Relaxed structures from a DFT study of an O vacancy holding one H in amorphous InGaZnO4

They can include metastable forms and reference structures, such as a clean host or a free molecule. Learned potentials proposed many of the starting structures, and made any amorphous part.

A periodic cell (Ga24HIn24O95Zn24, charge +1), relaxed in r2SCAN:
168
Lattice="12.9591 0 0 0 12.9591 0 0 0 12.9591" pbc="T T T"
O 7.558 0.453 0.11
O 10.414 0.623 0.222
Zn 1.145 10.166 0.163
O 3.328 5.769 0.28
In 5.36 6.188 0.363
Zn 11.263 9.794 0.538
In 10.258 2.659 0.57
Zn 8.755 8.285 0.783
In 12.002 6.905 0.942
O 0.45 0.93 1.081
O 2.745 9.67 1.097
Zn 11.841 12.725 1.083
O 9.639 4.517 1.247
O 7.633 6.787 1.181
O 12.628 10.964 1.301
O 6.621 2.578 1.484
In 4.325 10.998 1.535
O 3.413 12.861 1.483
In 2.508 4.304 1.552
O 10.461 8.324 1.555
O 6.101 9.633 1.688
O 8.914 11.477 1.706
Ga 7.126 0.863 1.851
O 3.96 2.887 1.998
Zn 1.587 12.566 2.034
O 0.793 7.031 2.214
O 5.524 5.371 2.258
Ga 7.311 10.896 2.35
O 0.624 3.955 2.406
O 6.133 12.373 2.465
O 10.949 2.491 2.595
Ga 5.573 3.579 2.605
In 2.237 8.4 2.619
Ga 3.603 1.261 2.698
O 11.469 5.998 2.938
In 12.896 2.022 3.047
Ga 7.662 6.331 2.98
O 4.126 7.757 3.03
O 8.485 1.045 3.087
O 11.736 12.614 3.148
Zn 9.855 12.598 3.159
In 10.178 4.312 3.294
Ga 0.365 5.576 3.251
Ga 12.539 10.931 3.252
O 1.409 11.145 3.312
O 1.907 1.205 3.446
O 2.845 5.227 3.509
O 8.142 4.662 3.643
Zn 10.625 7.838 3.618
O 4.185 10.7 3.747
H 4.754 1.125 3.846
Ga 4.528 6.087 3.785
In 5.516 9.041 3.918
O 11.799 9.441 3.991
O 7.344 10.123 3.985
O 6.306 6.952 4.108
O 8.774 7.407 4.107
O 5.387 3.895 4.436
Zn 5.038 12.348 4.397
O 1.905 8.838 4.652
Ga 2.432 10.783 4.888
In 8.084 1.1 5.063
O 0.018 1.775 5.141
O 0.53 5.47 5.068
O 9.438 12.091 5.134
O 10.855 4.047 5.349
Zn 7.165 4.47 5.263
Zn 8.593 10.409 5.328
O 3.102 12.604 5.346
Ga 1.787 1.152 5.402
In 2.419 4.736 5.57
O 11.295 7.214 5.58
Ga 7.46 7.613 5.562
O 6.518 12.784 5.597
O 4.042 6.238 5.692
O 2.825 2.691 5.807
In 12.879 8.929 5.762
Ga 11.845 5.469 5.917
O 0.643 10.94 5.894
O 5.96 8.71 6.026
In 4.907 2.652 6.122
O 7.092 2.67 6.078
Zn 11.487 2.326 6.205
In 3.023 8.054 6.334
O 9.595 1.484 6.539
O 8.693 8.865 6.471
O 3.38 10.142 6.531
O 7.107 5.989 6.552
Ga 10.275 7.952 6.937
Ga 9.939 12.591 6.858
O 1.415 0.376 7.223
O 1.138 7.937 7.161
O 11.373 9.386 7.256
Ga 0.156 11.91 7.322
Ga 5.357 6.043 7.363
In 3.363 12.128 7.421
Ga 6.28 12.866 7.42
O 4.691 1.047 7.488
O 4.828 4.231 7.571
O 11.563 12.828 7.591
Zn 8.155 2.408 7.727
O 2.081 5.102 7.67
O 12.171 5.48 7.71
O 4.287 7.473 7.99
In 5.359 9.436 7.96
O 5.323 11.482 8.027
O 8.764 11.71 7.963
O 12.447 2.478 8.119
O 9.643 6.823 8.201
Zn 8.593 9.801 8.336
Zn 8.098 5.699 8.446
O 7.148 0.965 8.613
Zn 1.368 1.746 8.61
In 0.823 6.561 8.638
Ga 3.322 4.257 8.693
O 8.373 3.848 8.886
Ga 12.178 4.097 8.876
O 0.099 11.087 9.034
O 6.264 6.113 9.135
Zn 11.876 9.555 9.117
Zn 11.618 1.011 9.242
O 7.049 9.093 9.162
O 2.932 2.574 9.293
O 2.713 12.333 9.373
In 4.819 1.562 9.583
Zn 8.524 12.945 9.571
O 9.857 1.419 9.784
O 12.288 7.719 9.799
O 9.941 9.304 9.824
O 4.133 9.485 9.767
O 10.815 4.411 10.101
O 0.458 4.693 10.142
In 4.018 7.458 10.136
Ga 9.398 3.163 10.237
O 3.875 5.217 10.206
In 10.322 7.057 10.181
Ga 1.098 12.055 10.227
O 0.346 0.835 10.396
Zn 5.925 4.676 10.39
O 1.984 7.095 10.407
Zn 7.04 7.637 10.398
O 5.921 2.81 10.725
O 8.466 6.429 10.803
In 3.833 11.209 10.828
O 5.005 12.925 10.777
O 8.196 11.819 11.121
Ga 9.049 10.144 11.183
Zn 0.482 7.691 11.42
In 2.192 5.141 11.547
Ga 12.04 4.828 11.618
O 1.813 11.259 11.692
O 5.447 7.627 11.762
Zn 6.382 12.418 11.904
O 8.792 3.22 11.968
In 0.662 1.953 12.234
O 10.773 6.198 12.189
O 7.969 9.06 12.2
O 11.919 3.128 12.32
O 6.557 4.858 12.306
O 10.289 10.904 12.32
Zn 6.797 2.836 12.441
O 0.369 5.879 12.512
O 5.144 10.943 12.501
O 2.096 3.328 12.586
In 8.624 5.383 12.632
Zn 6.062 9.265 12.659
O 12.785 8.701 12.83
Ga 9.127 12.316 12.901

A periodic cell (Ga24HIn24O95Zn24, charge +1), relaxed in HSE06:
168
Lattice="12.9591 0 0 0 12.9591 0 0 0 12.9591" pbc="T T T"
O 7.534 0.447 0.121
Zn 1.152 10.159 0.157
O 10.391 0.627 0.252
O 3.338 5.75 0.26
In 5.362 6.165 0.343
Zn 11.287 9.8 0.528
In 10.273 2.66 0.562
Zn 8.765 8.275 0.781
In 12.021 6.917 0.928
O 0.44 0.943 1.09
O 2.726 9.671 1.133
Zn 11.83 12.737 1.114
O 9.627 4.494 1.24
O 7.651 6.775 1.183
O 12.644 10.971 1.302
O 6.611 2.581 1.49
In 2.522 4.311 1.542
O 10.482 8.32 1.536
In 4.302 10.991 1.538
O 3.4 12.848 1.492
O 6.068 9.652 1.694
O 8.874 11.481 1.714
Ga 7.124 0.872 1.862
O 3.954 2.886 1.978
Zn 1.574 12.578 2.058
O 5.509 5.376 2.245
O 0.799 7.036 2.213
O 0.651 3.969 2.394
Ga 7.272 10.909 2.355
O 6.118 12.394 2.474
O 10.984 2.514 2.577
Ga 5.556 3.585 2.597
In 2.236 8.395 2.642
Ga 3.602 1.264 2.682
O 11.477 5.991 2.913
In 12.921 2.061 3.045
Ga 7.678 6.352 2.984
O 8.469 1.046 3.111
O 4.118 7.771 3.06
Ga 0.366 5.58 3.238
Ga 12.532 10.92 3.247
Zn 9.817 12.569 3.179
O 11.695 12.574 3.15
In 10.191 4.311 3.279
O 1.388 11.169 3.345
O 1.914 1.222 3.442
O 2.865 5.221 3.504
Zn 10.637 7.832 3.611
O 8.181 4.702 3.656
O 4.174 10.7 3.749
H 4.742 1.145 3.841
Ga 4.532 6.098 3.781
In 5.502 9.051 3.933
O 11.816 9.429 4.002
O 7.312 10.137 3.988
O 6.307 6.958 4.098
O 8.767 7.452 4.097
O 5.397 3.88 4.427
Zn 5.03 12.348 4.395
O 1.901 8.84 4.659
Ga 2.424 10.782 4.897
O 0.54 5.455 5.05
In 8.069 1.094 5.077
O 0.034 1.775 5.124
Zn 7.167 4.463 5.244
O 9.408 12.072 5.151
O 10.88 4.041 5.327
Zn 8.574 10.383 5.327
Ga 1.801 1.164 5.397
O 3.098 12.608 5.356
In 2.431 4.747 5.56
O 11.294 7.195 5.578
Ga 7.456 7.615 5.556
O 6.492 12.816 5.607
O 4.036 6.254 5.69
O 2.84 2.706 5.796
In 12.882 8.934 5.774
Ga 11.863 5.459 5.906
O 0.657 10.925 5.933
O 5.968 8.714 6.026
In 4.912 2.664 6.131
O 7.087 2.671 6.079
Zn 11.496 2.315 6.192
In 3.022 8.059 6.341
O 9.589 1.47 6.522
O 7.105 5.992 6.537
O 8.701 8.845 6.479
O 3.376 10.136 6.528
Ga 10.281 7.926 6.936
Ga 9.94 12.584 6.856
O 1.423 0.384 7.223
O 1.142 7.923 7.151
O 11.379 9.353 7.261
Ga 0.161 11.927 7.327
Ga 5.366 6.05 7.362
In 3.356 12.119 7.415
Ga 6.247 12.89 7.426
O 4.685 1.073 7.516
O 4.819 4.248 7.56
O 11.573 12.855 7.554
Zn 8.155 2.394 7.725
O 2.082 5.109 7.658
O 12.181 5.472 7.699
O 4.303 7.479 7.992
In 5.371 9.438 7.963
O 5.311 11.478 7.989
O 8.835 11.679 7.995
O 12.451 2.487 8.126
O 9.647 6.825 8.222
Zn 8.61 9.777 8.348
Zn 8.113 5.675 8.414
O 7.181 0.936 8.595
Zn 1.364 1.752 8.61
In 0.819 6.56 8.628
Ga 3.319 4.272 8.681
O 8.405 3.835 8.876
Ga 12.182 4.104 8.877
O 0.068 11.117 9.044
O 6.29 6.094 9.124
Zn 11.868 9.558 9.118
Zn 11.626 1.009 9.231
O 7.047 9.087 9.158
O 2.925 2.594 9.29
O 2.705 12.31 9.36
In 4.77 1.564 9.613
Zn 8.547 12.925 9.568
O 9.873 1.41 9.797
O 12.281 7.712 9.79
O 4.145 9.485 9.766
O 9.939 9.3 9.86
O 10.83 4.393 10.106
O 0.46 4.706 10.137
In 4.005 7.469 10.132
Ga 9.414 3.151 10.235
O 3.87 5.228 10.194
In 10.319 7.069 10.195
Ga 1.097 12.057 10.228
O 0.359 0.836 10.415
Zn 5.915 4.668 10.386
O 1.986 7.092 10.388
Zn 7.033 7.617 10.384
O 5.899 2.8 10.722
In 3.825 11.2 10.82
O 4.997 12.908 10.757
O 8.482 6.462 10.852
O 8.194 11.821 11.137
Ga 9.045 10.151 11.209
Zn 0.471 7.669 11.403
In 2.194 5.139 11.538
Ga 12.048 4.828 11.615
O 1.819 11.239 11.672
O 5.433 7.617 11.76
Zn 6.367 12.402 11.904
O 8.8 3.218 11.96
In 0.661 1.956 12.248
O 10.796 6.193 12.186
O 7.962 9.087 12.229
O 11.93 3.132 12.323
O 6.566 4.854 12.296
O 10.277 10.913 12.344
Zn 6.805 2.832 12.434
O 0.381 5.879 12.505
O 5.114 10.936 12.499
O 2.087 3.332 12.574
In 8.629 5.371 12.636
Zn 6.051 9.264 12.662
O 12.795 8.699 12.814
Ga 9.109 12.322 12.917

A periodic cell (Ga24HIn24O95Zn24, net moment 1 μB), relaxed in r2SCAN:
168
Lattice="12.9591 0 0 0 12.9591 0 0 0 12.9591" pbc="T T T"
O 7.565 0.294 0.153
O 10.409 0.596 0.213
Zn 1.141 10.151 0.206
O 3.367 5.697 0.39
In 5.395 6.153 0.468
In 10.231 2.637 0.582
Zn 11.244 9.773 0.579
Zn 8.725 8.294 0.818
In 12.002 6.888 0.965
O 0.448 0.917 1.067
O 2.748 9.621 1.116
Zn 11.836 12.718 1.097
O 7.622 6.778 1.213
O 6.701 2.588 1.345
O 9.591 4.497 1.272
O 12.614 10.948 1.314
O 3.414 12.839 1.458
In 2.631 4.161 1.649
O 10.443 8.288 1.573
In 4.313 10.975 1.554
O 6.1 9.647 1.704
O 8.963 11.362 1.748
Ga 7.148 0.892 1.846
Zn 1.589 12.588 2.033
O 4.092 2.797 2.228
O 0.787 7.018 2.233
O 5.65 5.242 2.324
O 0.68 3.908 2.401
Ga 7.316 10.905 2.39
O 6.151 12.396 2.503
O 10.967 2.515 2.586
In 2.309 8.293 2.624
Ga 3.679 1.13 2.807
Ga 5.781 3.43 2.793
O 11.497 5.953 2.94
O 8.589 0.978 3.018
In 12.895 1.998 3.043
Ga 7.632 6.255 3.002
O 4.201 7.638 2.997
O 11.78 12.627 3.147
Ga 0.419 5.528 3.24
Zn 9.884 12.52 3.229
In 10.177 4.307 3.313
Ga 12.56 10.929 3.271
O 1.427 11.165 3.307
O 1.914 1.203 3.447
O 2.824 5.23 3.544
Zn 10.63 7.797 3.627
H 6.348 2.073 3.711
O 8.12 4.583 3.708
O 4.2 10.673 3.763
Ga 4.586 5.955 3.859
In 5.51 8.996 3.924
O 11.822 9.412 3.974
O 7.341 10.068 3.999
O 8.785 7.333 4.123
O 6.324 6.926 4.163
Zn 5.052 12.395 4.363
O 5.301 4.157 4.595
O 1.935 8.833 4.636
In 7.886 1.38 4.88
Ga 2.448 10.785 4.868
O 0.012 1.775 5.14
O 0.523 5.44 5.07
O 9.627 11.875 5.086
Zn 8.689 10.29 5.259
O 3.118 12.629 5.335
Ga 1.785 1.169 5.397
O 10.843 4.034 5.374
Zn 7.145 4.565 5.36
O 6.563 12.838 5.547
In 2.412 4.766 5.62
O 11.301 7.191 5.582
Ga 7.455 7.611 5.591
O 2.802 2.711 5.84
O 4.007 6.283 5.755
In 12.883 8.922 5.754
Ga 11.852 5.448 5.93
O 0.614 10.947 5.866
O 5.938 8.703 6.055
Zn 11.454 2.285 6.186
In 4.877 2.74 6.18
O 7.032 2.788 6.186
O 9.483 1.466 6.376
In 3.029 8.095 6.359
O 8.701 8.816 6.49
O 3.337 10.177 6.536
O 7.092 6.043 6.645
Ga 9.872 12.6 6.741
Ga 10.288 7.909 6.955
O 1.41 0.373 7.214
O 1.136 7.939 7.167
O 11.377 9.352 7.256
Ga 0.102 11.947 7.27
Ga 5.32 6.083 7.411
In 3.371 12.147 7.416
Ga 6.317 12.875 7.363
O 4.705 1.054 7.467
O 11.511 12.899 7.488
Zn 8.182 2.379 7.729
O 4.804 4.275 7.665
O 2.065 5.094 7.725
O 12.193 5.487 7.725
O 8.748 11.726 7.918
O 4.262 7.514 8.045
In 5.39 9.446 8.005
O 5.345 11.492 7.971
O 12.458 2.482 8.111
O 9.663 6.785 8.221
Zn 8.607 9.822 8.315
Zn 8.077 5.712 8.519
O 7.133 0.959 8.617
Zn 1.377 1.737 8.612
In 0.839 6.579 8.668
Ga 3.293 4.255 8.77
O 8.4 3.848 8.868
Ga 12.213 4.096 8.885
O 0.02 11.15 9.005
Zn 11.868 9.564 9.112
Zn 11.615 1.002 9.196
O 6.23 6.17 9.191
O 7.087 9.106 9.194
O 2.95 2.542 9.304
O 2.696 12.3 9.37
Zn 8.53 12.924 9.547
In 4.878 1.549 9.555
O 9.85 1.426 9.721
O 12.302 7.734 9.815
O 9.944 9.295 9.816
O 4.179 9.5 9.817
O 10.841 4.402 10.104
Ga 9.413 3.164 10.223
O 0.482 4.671 10.176
In 10.339 7.053 10.19
In 4.03 7.469 10.19
Ga 1.071 12.049 10.213
O 3.847 5.218 10.277
O 0.34 0.839 10.388
Zn 5.887 4.711 10.408
O 1.992 7.108 10.453
Zn 7.044 7.66 10.464
O 5.933 2.838 10.69
O 8.477 6.423 10.794
O 4.999 12.927 10.786
In 3.805 11.222 10.858
O 8.194 11.788 11.076
Ga 9.023 10.12 11.168
Zn 0.482 7.7 11.445
Ga 12.045 4.812 11.628
In 2.204 5.146 11.654
O 1.765 11.221 11.678
O 5.433 7.603 11.834
Zn 6.392 12.375 11.881
O 8.809 3.22 11.951
In 0.669 1.957 12.237
O 10.775 6.179 12.202
O 7.951 9.029 12.198
O 6.566 4.898 12.286
O 10.268 10.851 12.325
Zn 6.771 2.881 12.404
O 11.919 3.122 12.351
O 0.366 5.876 12.526
O 5.12 10.93 12.511
O 2.142 3.289 12.638
In 8.63 5.378 12.633
Zn 6.037 9.255 12.688
O 12.771 8.686 12.86
Ga 9.142 12.247 12.957

A periodic cell (Ga24HIn24O95Zn24, net moment 1 μB), relaxed in HSE06:
168
Lattice="12.9591 0 0 0 12.9591 0 0 0 12.9591" pbc="T T T"
Ga 9.124 12.255 0.015
O 7.543 0.295 0.163
O 10.392 0.597 0.238
Zn 1.15 10.141 0.197
O 3.382 5.683 0.364
In 5.404 6.125 0.443
In 10.255 2.635 0.571
Zn 11.268 9.776 0.562
Zn 8.737 8.284 0.813
In 12.023 6.896 0.954
O 0.441 0.928 1.077
Zn 11.83 12.726 1.122
O 7.641 6.765 1.211
O 2.732 9.622 1.153
O 6.684 2.589 1.348
O 9.595 4.474 1.26
O 12.631 10.95 1.311
O 3.398 12.825 1.46
In 2.64 4.181 1.636
O 10.465 8.283 1.55
In 4.294 10.97 1.559
O 6.068 9.662 1.71
O 8.924 11.368 1.756
Ga 7.143 0.901 1.857
Zn 1.579 12.595 2.059
O 4.077 2.805 2.2
O 0.797 7.023 2.233
O 5.628 5.253 2.31
O 0.704 3.922 2.392
Ga 7.28 10.915 2.394
O 6.138 12.413 2.508
O 11.002 2.531 2.568
In 2.303 8.299 2.652
Ga 3.678 1.138 2.78
Ga 5.753 3.441 2.775
O 11.506 5.948 2.918
O 8.574 0.983 3.039
In 12.922 2.033 3.041
Ga 7.654 6.291 3.005
O 4.183 7.658 3.048
O 11.744 12.589 3.147
Ga 0.423 5.533 3.232
Zn 9.85 12.498 3.248
In 10.193 4.303 3.294
Ga 12.551 10.917 3.264
O 1.405 11.181 3.339
O 1.925 1.215 3.444
O 2.834 5.23 3.541
Zn 10.644 7.794 3.62
H 6.325 2.076 3.712
O 8.162 4.636 3.711
O 4.188 10.675 3.769
Ga 4.587 5.965 3.859
In 5.494 9.008 3.944
O 11.839 9.402 3.985
O 7.305 10.086 4.004
O 8.778 7.393 4.113
O 6.328 6.933 4.154
Zn 5.045 12.391 4.368
O 5.3 4.161 4.583
O 1.925 8.836 4.65
In 7.866 1.378 4.889
Ga 2.437 10.784 4.881
O 0.029 1.772 5.123
O 0.531 5.424 5.056
O 9.612 11.846 5.102
Zn 7.14 4.566 5.331
Zn 8.663 10.266 5.26
Ga 1.8 1.177 5.393
O 10.866 4.024 5.351
O 3.109 12.628 5.35
In 2.421 4.775 5.61
O 11.298 7.17 5.583
Ga 7.449 7.616 5.589
O 6.545 12.86 5.559
O 2.817 2.726 5.826
O 4 6.294 5.759
In 12.884 8.93 5.769
Ga 11.865 5.435 5.92
O 0.621 10.935 5.906
O 5.945 8.708 6.06
Zn 11.463 2.268 6.171
In 4.878 2.755 6.184
O 7.024 2.796 6.178
O 9.468 1.448 6.361
In 3.026 8.097 6.369
O 8.706 8.798 6.501
O 3.329 10.169 6.537
O 7.091 6.044 6.629
Ga 9.872 12.59 6.74
Ga 10.291 7.885 6.953
O 1.415 0.383 7.217
O 1.138 7.926 7.16
O 11.381 9.319 7.264
Ga 0.105 11.966 7.277
Ga 5.331 6.088 7.413
In 3.362 12.135 7.413
Ga 6.28 12.899 7.367
O 4.696 1.078 7.489
O 11.519 12.926 7.455
Zn 8.175 2.367 7.721
O 4.798 4.288 7.655
O 2.064 5.099 7.714
O 12.2 5.477 7.714
O 5.331 11.487 7.933
O 8.814 11.7 7.949
O 4.281 7.519 8.05
In 5.401 9.447 8.011
O 12.465 2.488 8.123
O 9.668 6.787 8.242
Zn 8.623 9.801 8.329
Zn 8.094 5.687 8.486
O 7.152 0.936 8.603
Zn 1.376 1.743 8.619
In 0.833 6.575 8.657
Ga 3.291 4.268 8.759
O 8.432 3.831 8.856
Ga 12.217 4.101 8.885
O 12.949 11.18 9.016
Zn 11.859 9.569 9.114
Zn 11.623 1 9.191
O 6.263 6.146 9.179
O 7.085 9.102 9.193
O 2.949 2.56 9.303
O 2.689 12.276 9.358
Zn 8.546 12.907 9.544
In 4.842 1.55 9.578
O 9.866 1.411 9.739
O 12.295 7.726 9.806
O 4.188 9.5 9.816
O 9.943 9.293 9.852
O 10.855 4.38 10.11
Ga 9.429 3.15 10.22
O 0.484 4.688 10.169
In 10.337 7.067 10.204
In 4.017 7.481 10.188
Ga 1.071 12.049 10.214
O 3.844 5.229 10.264
O 0.357 0.839 10.411
Zn 5.879 4.702 10.405
O 1.994 7.105 10.432
Zn 7.04 7.641 10.453
O 5.916 2.827 10.688
O 8.497 6.451 10.842
O 4.992 12.91 10.766
In 3.799 11.213 10.851
O 8.189 11.791 11.092
Ga 9.015 10.128 11.191
Zn 0.471 7.675 11.428
Ga 12.056 4.811 11.625
In 2.208 5.142 11.642
O 1.773 11.202 11.66
O 5.421 7.592 11.828
O 8.823 3.217 11.944
Zn 6.377 12.362 11.886
O 10.802 6.175 12.197
O 7.941 9.05 12.221
In 0.675 1.958 12.253
O 6.583 4.891 12.276
O 10.252 10.859 12.348
Zn 6.789 2.873 12.397
O 11.937 3.123 12.351
O 0.382 5.873 12.521
O 5.093 10.924 12.511
O 2.135 3.295 12.627
In 8.642 5.364 12.636
Zn 6.025 9.252 12.693
O 12.784 8.68 12.844

A periodic cell (Ga24HIn24O95Zn24, charge -1), relaxed in r2SCAN:
168
Lattice="12.9591 0 0 0 12.9591 0 0 0 12.9591" pbc="T T T"
O 7.629 0.323 0.09
O 10.451 0.588 0.204
Zn 1.156 10.178 0.238
O 3.371 5.679 0.38
In 5.395 6.143 0.451
In 10.237 2.625 0.586
Zn 11.245 9.776 0.563
Zn 8.732 8.292 0.808
In 12.022 6.898 0.974
O 0.46 0.932 1.101
O 2.785 9.674 1.125
Zn 11.865 12.724 1.131
O 7.633 6.773 1.202
O 6.701 2.567 1.302
O 9.601 4.489 1.266
O 12.602 10.936 1.32
O 3.437 12.913 1.494
In 2.643 4.127 1.64
O 10.45 8.289 1.562
In 4.347 11.066 1.582
O 6.084 9.621 1.705
O 9 11.321 1.703
Ga 7.175 0.873 1.794
Zn 1.652 12.654 2.11
O 4.102 2.799 2.223
O 0.806 7.062 2.242
O 5.652 5.256 2.314
Ga 7.347 10.863 2.349
O 0.679 3.934 2.381
O 6.211 12.349 2.393
O 10.978 2.525 2.592
In 2.31 8.366 2.633
Ga 5.785 3.435 2.753
O 11.527 5.967 2.941
O 8.604 0.934 2.988
Ga 3.775 1.142 2.97
Ga 7.635 6.275 2.999
O 4.176 7.656 3.036
In 12.912 2.028 3.061
Ga 0.481 5.554 3.24
Zn 9.885 12.475 3.223
O 11.777 12.612 3.163
In 10.194 4.328 3.305
Ga 12.569 10.924 3.271
O 1.431 11.164 3.317
O 1.915 1.245 3.491
O 2.798 5.231 3.544
Zn 10.637 7.802 3.624
H 6.545 2.235 3.675
O 8.142 4.617 3.708
O 4.22 10.732 3.805
Ga 4.573 5.962 3.853
In 5.498 9.034 3.927
O 11.834 9.403 3.972
O 7.381 10.025 3.958
O 6.319 6.939 4.15
O 8.791 7.345 4.119
Zn 5.021 12.578 4.353
O 5.275 4.167 4.578
O 1.932 8.854 4.657
In 7.886 1.377 4.848
Ga 2.453 10.794 4.895
O 0.528 5.447 5.074
O 9.655 11.846 5.088
O 12.928 1.767 5.16
Zn 7.119 4.546 5.331
Zn 8.665 10.294 5.265
Ga 1.736 1.154 5.435
O 10.835 4.048 5.374
O 2.982 12.589 5.428
O 6.625 12.791 5.539
In 2.413 4.756 5.631
O 11.297 7.194 5.587
Ga 7.446 7.613 5.577
O 4 6.279 5.753
In 12.873 8.925 5.767
O 2.741 2.707 5.905
Ga 11.855 5.454 5.926
O 0.596 10.934 5.904
O 5.946 8.717 6.047
In 4.84 2.679 6.094
Zn 11.416 2.295 6.19
O 7.009 2.775 6.167
O 9.474 1.46 6.364
In 3.017 8.079 6.362
O 8.692 8.81 6.494
O 7.083 6.034 6.622
O 3.361 10.142 6.585
Ga 9.853 12.592 6.736
Ga 10.276 7.906 6.958
O 1.125 7.926 7.172
O 1.344 0.384 7.282
O 11.367 9.343 7.271
Ga 0.078 11.938 7.301
Ga 6.329 12.851 7.342
O 4.705 1.031 7.443
Ga 5.313 6.056 7.396
In 3.354 12.135 7.449
O 11.469 12.858 7.536
O 4.793 4.244 7.617
Zn 8.146 2.377 7.707
O 2.067 5.098 7.736
O 12.189 5.485 7.723
O 8.704 11.721 7.896
O 4.265 7.494 8.045
In 5.351 9.45 7.986
O 5.345 11.498 7.998
O 12.422 2.483 8.127
O 9.659 6.766 8.214
Zn 8.571 9.817 8.31
Zn 8.071 5.695 8.476
O 7.121 0.954 8.607
Zn 1.361 1.753 8.645
In 0.833 6.569 8.676
O 8.423 3.839 8.84
Ga 3.307 4.238 8.751
Ga 12.192 4.101 8.889
O 0.015 11.131 9.037
Zn 11.851 9.556 9.127
Zn 11.606 0.992 9.212
O 6.242 6.141 9.169
O 7.053 9.09 9.179
O 2.956 2.536 9.313
O 2.697 12.3 9.398
In 4.893 1.533 9.526
Zn 8.519 12.921 9.533
O 9.841 1.415 9.74
O 12.294 7.724 9.825
O 9.921 9.271 9.799
O 4.155 9.502 9.821
O 10.827 4.418 10.113
Ga 9.409 3.16 10.216
O 0.467 4.677 10.176
In 10.334 7.028 10.186
In 4.023 7.469 10.183
Ga 1.068 12.045 10.229
O 3.85 5.214 10.261
O 0.329 0.833 10.407
Zn 5.884 4.705 10.401
Zn 7.035 7.647 10.444
O 1.989 7.101 10.457
O 5.95 2.832 10.654
O 8.471 6.428 10.808
O 5.011 12.935 10.791
In 3.812 11.227 10.881
O 8.195 11.767 11.045
Ga 9.016 10.103 11.156
Zn 0.484 7.704 11.45
Ga 12.045 4.815 11.64
In 2.206 5.138 11.645
O 1.77 11.225 11.692
O 5.431 7.597 11.821
O 8.815 3.221 11.945
Zn 6.414 12.371 11.875
O 10.78 6.183 12.208
O 7.941 9.037 12.204
In 0.667 1.943 12.259
O 11.919 3.12 12.348
O 6.565 4.885 12.276
O 10.292 10.843 12.275
Zn 6.777 2.858 12.371
O 0.373 5.877 12.531
O 5.141 10.943 12.517
O 2.138 3.284 12.621
In 8.631 5.371 12.636
Zn 6.017 9.246 12.701
O 12.793 8.695 12.866
Ga 9.183 12.241 12.93
